Relaxed structures: Immm Li2PdO2(011) on P63mc AlN(10-10)

2 cells of Li2PdO2(011) on 2 of AlN(10-10), with [100] along [1-210]; the film is strained by +3.8% and +0.5% in the plane and −1.7% along its normal. The learned potential PET-MAD placed the film on the substrate, for up to three pairs of terminations. DFT then relaxed up to 6 Å on each side of the interface, with the rest of the substrate held and the rest of the film rigid, and the same atoms of each slab alone.

The interface (28 Al, 28 Li, 28 N, 28 O and 14 Pd atoms), relaxed in r2SCAN+rVV10:
126
Lattice="3.1016 0 0 0 9.9436 0 0 0 56" pbc="T T F"
N 3.1 3.088 7.596
N 3.1 8.06 7.596
Al 3.099 4.838 7.792
Al 3.099 9.81 7.792
N 1.548 0.605 8.425
Al 1.55 2.504 8.362
N 1.548 5.576 8.425
Al 1.55 7.476 8.362
N 1.55 3.065 10.235
N 1.55 8.037 10.235
Al 1.55 4.949 10.271
Al 1.55 9.921 10.271
N 3.1 0.586 11.121
Al 3.1 2.49 11.117
N 3.1 5.558 11.121
Al 3.1 7.461 11.117
N 0 3.066 12.916
Al 0 4.963 12.916
N 0 8.038 12.916
Al 0 9.935 12.916
N 1.551 0.58 13.811
Al 1.551 2.478 13.811
N 1.551 5.552 13.811
Al 1.551 7.449 13.811
N 1.551 3.066 15.602
Al 1.551 4.963 15.602
N 1.551 8.038 15.602
Al 1.551 9.935 15.602
N 0 0.58 16.497
Al 0 2.478 16.497
N 0 5.552 16.497
Al 0 7.449 16.497
N 0 3.066 18.288
Al 0 4.963 18.288
N 0 8.038 18.288
Al 0 9.935 18.288
N 1.551 0.58 19.183
Al 1.551 2.478 19.183
N 1.551 5.552 19.183
Al 1.551 7.449 19.183
N 1.532 3.071 20.986
Al 1.552 4.97 20.972
N 1.572 8.042 20.986
Al 1.551 9.941 20.972
N 3.1 0.587 21.845
N 0.004 5.559 21.845
Al 3.077 2.479 21.879
Al 0.027 7.451 21.879
Al 3.095 0.018 23.648
Al 0.009 4.99 23.648
N 3.03 3.084 23.703
N 0.075 8.056 23.703
N 1.547 0.598 24.484
Al 1.466 2.421 24.521
N 1.558 5.569 24.484
Al 1.64 7.393 24.521
Li 1.984 4.718 26.099
Li 1.124 9.689 26.099
O 1.251 2.959 26.364
O 1.858 7.931 26.364
Pd 2.772 1.81 27.13
Pd 0.338 6.782 27.13
O 1.201 0.63 27.766
O 1.908 5.603 27.766
Li 0.988 3.954 28.18
Li 2.131 8.93 28.179
Li 0.801 0.654 29.578
Li 2.317 5.627 29.577
O 0.767 4.328 30.067
O 2.351 9.3 30.067
Pd 2.331 3.072 30.577
Pd 0.788 8.044 30.577
O 0.784 1.809 31.075
O 2.335 6.781 31.075
Li 2.333 0.537 31.603
Li 0.782 5.509 31.603
Li 0.783 2.06 32.963
Li 2.334 7.031 32.963
O 2.336 0.789 33.494
O 0.786 5.761 33.494
Pd 2.336 4.493 33.983
Pd 0.785 9.464 33.983
O 0.784 3.225 34.473
O 2.335 8.197 34.473
Li 2.333 1.953 35.001
Li 0.782 6.925 35.001
Li 0.783 3.475 36.361
Li 2.334 8.447 36.361
O 2.336 2.205 36.891
O 0.786 7.177 36.891
Pd 0.785 0.937 37.38
Pd 2.336 5.909 37.38
O 0.784 4.641 37.871
O 2.335 9.613 37.871
Li 2.333 3.369 38.399
Li 0.782 8.341 38.399
Li 0.783 4.891 39.759
Li 2.334 9.863 39.759
O 2.336 3.621 40.289
O 0.786 8.593 40.289
Pd 0.785 2.353 40.778
Pd 2.336 7.324 40.778
O 2.335 1.085 41.269
O 0.784 6.057 41.269
Li 2.333 4.785 41.797
Li 0.782 9.757 41.797
Li 2.334 1.335 43.157
Li 0.783 6.307 43.157
O 0.786 0.065 43.687
O 2.336 5.037 43.687
Pd 0.785 3.767 44.143
Pd 2.336 8.739 44.143
O 2.336 2.503 44.624
O 0.785 7.475 44.624
Li 0.784 1.256 45.193
Li 2.335 6.228 45.193
Li 2.332 2.873 46.473
Li 0.781 7.845 46.473
O 0.783 1.647 47.085
O 2.334 6.618 47.085
Pd 2.334 0.371 47.54
Pd 0.783 5.343 47.54
O 2.333 4.053 47.982
O 0.782 9.024 47.982
Li 0.783 2.982 48.431
Li 2.334 7.953 48.431

The strained slab of Immm Li2PdO2(011) alone (28 Li, 28 O and 14 Pd atoms), relaxed in r2SCAN+rVV10:
70
Lattice="3.1016 0 0 0 9.9436 0 0 0 35.84" pbc="T T F"
Li 2.337 3.894 6.87
Li 0.786 8.866 6.87
O 0.784 2.825 7.317
O 2.335 7.796 7.317
Pd 2.336 1.533 7.761
Pd 0.785 6.505 7.761
O 0.785 0.258 8.214
O 2.336 5.23 8.214
Li 0.788 4.005 8.827
Li 2.339 8.977 8.827
Li 0.789 0.652 10.107
Li 2.34 5.624 10.107
O 0.788 4.377 10.676
O 2.338 9.349 10.676
Pd 2.339 3.112 11.157
Pd 0.788 8.084 11.157
O 0.789 1.843 11.614
O 2.34 6.815 11.614
Li 2.338 0.571 12.142
Li 0.787 5.543 12.142
Li 0.788 2.093 13.502
Li 2.339 7.065 13.502
O 2.341 0.823 14.033
O 0.79 5.795 14.033
Pd 2.341 4.526 14.522
Pd 0.79 9.498 14.522
O 0.789 3.259 15.012
O 2.34 8.231 15.012
Li 2.338 1.987 15.54
Li 0.787 6.958 15.54
Li 0.788 3.509 16.9
Li 2.339 8.481 16.9
O 2.341 2.239 17.43
O 0.79 7.21 17.43
Pd 0.79 0.971 17.919
Pd 2.341 5.942 17.919
O 0.789 4.675 18.41
O 2.34 9.647 18.41
Li 2.338 3.403 18.938
Li 0.787 8.374 18.938
Li 0.788 4.925 20.297
Li 2.339 9.897 20.297
O 2.341 3.655 20.828
O 0.79 8.626 20.828
Pd 0.79 2.386 21.317
Pd 2.341 7.358 21.317
O 2.34 1.119 21.808
O 0.789 6.091 21.808
Li 2.338 4.819 22.336
Li 0.787 9.79 22.336
Li 2.339 1.369 23.695
Li 0.788 6.341 23.695
O 0.79 0.099 24.226
O 2.341 5.071 24.226
Pd 0.79 3.8 24.682
Pd 2.341 8.772 24.682
O 2.341 2.537 25.163
O 0.79 7.509 25.163
Li 0.789 1.289 25.732
Li 2.34 6.261 25.732
Li 2.337 2.907 27.012
Li 0.786 7.879 27.012
O 0.788 1.68 27.624
O 2.339 6.652 27.624
Pd 2.338 0.405 28.079
Pd 0.788 5.377 28.079
O 2.338 4.086 28.521
O 0.787 9.058 28.521
Li 0.788 3.015 28.97
Li 2.339 7.987 28.97
